Relaxed point defects in SbW7LaCa7O32 (P-4)

Each is one defect in a periodic cell, named by the atoms that it adds and removes. Nearby atoms may have rearranged, and its site needn't be the most stable one. Unless it was free, the lattice is the bulk crystal's, which may come from another functional.

One O vacancy (Ca14La2O63Sb2W14), relaxed in r2SCAN:
95
Lattice="7.4493 7.4493 0 -7.4493 7.4493 0 0 14.8986 11.3452" pbc="T T T"
W 3.722 11.145 0
Ca 0.011 11.226 0.037
Sb 0.034 0.189 0.07
O -3.428 5.176 0.96
O -0.197 5.902 1.05
O -3.998 9.719 0.98
O 3.48 9.678 1.001
O -3.502 12.631 1
O 0.128 9.009 1.088
O -0.048 13.375 1.053
O 2.188 7.09 1.829
O -2.226 7.792 1.824
O 5.964 10.706 1.79
O 1.602 11.485 1.809
O 2.226 14.645 1.831
O 1.495 3.994 1.853
O 5.216 7.802 1.86
O -1.559 10.87 1.853
W 1.757 13.088 2.624
Ca -1.889 5.578 2.738
W 1.802 5.566 2.693
W -1.803 9.304 2.69
Ca 1.838 9.328 2.746
Ca -1.835 13.032 2.725
W 5.538 9.289 2.789
Ca -5.422 9.359 2.872
O -4.242 12.69 3.74
O 3.16 12.762 3.694
O -0.392 16.401 3.694
O 0.409 5.887 3.788
O -0.417 8.993 3.792
O -3.211 9.628 3.754
O 4.128 9.686 3.811
O 0.389 13.361 3.765
O -2.296 14.558 4.648
O 5.175 14.478 4.677
O -5.204 15.308 4.686
O 2.267 15.319 4.705
O -1.443 18.979 4.696
O 1.416 10.766 4.757
O -1.456 11.598 4.771
O 1.441 18.201 4.784
W -0.013 11.184 5.728
Ca 3.671 11.197 5.683
W -3.748 14.91 5.655
La -0.005 14.884 5.669
W 3.73 14.903 5.658
La 7.442 14.906 5.676
W -0.021 18.613 5.71
Ca 3.741 18.637 5.74
O -4.149 13.445 6.581
O 3.327 13.449 6.605
O -3.363 16.351 6.624
O 4.143 16.357 6.597
O -0.45 17.14 6.639
O -0.421 9.717 6.685
O 0.433 12.657 6.651
O 0.373 20.082 6.666
O -1.57 14.477 7.535
O 1.56 15.322 7.522
O -1.583 21.941 7.528
O -5.298 18.128 7.599
O 2.141 18.091 7.631
O -2.176 19.106 7.558
O 5.271 19.168 7.628
O 1.544 22.757 7.56
Ca -1.874 16.705 8.603
Ca -5.602 20.507 8.614
W -1.871 20.525 8.6
Ca 1.872 20.462 8.592
W 1.85 24.164 8.647
Ca -1.871 24.26 8.609
W 1.831 16.672 8.687
W 5.616 20.571 8.709
O 3.42 16.523 9.526
O 0.297 17.135 9.514
O 7.151 20.048 9.462
O -0.356 20.155 9.487
O 4.008 20.714 9.537
O -3.402 20.757 9.491
O 3.402 23.912 9.519
O 0.345 24.537 9.54
O -5.905 22.242 10.184
O 5.924 22.322 10.215
O 1.547 22.173 10.287
O -1.57 22.53 10.265
O -2.247 18.329 10.371
O -5.191 18.865 10.361
O 2.202 18.886 10.389
O -2.235 25.821 10.398
W 3.709 18.63 11.325
Ca -0.02 18.732 11.306
Ca 3.733 22.313 11.292
Ca -3.745 22.354 11.278
Sb -0.018 22.37 11.335
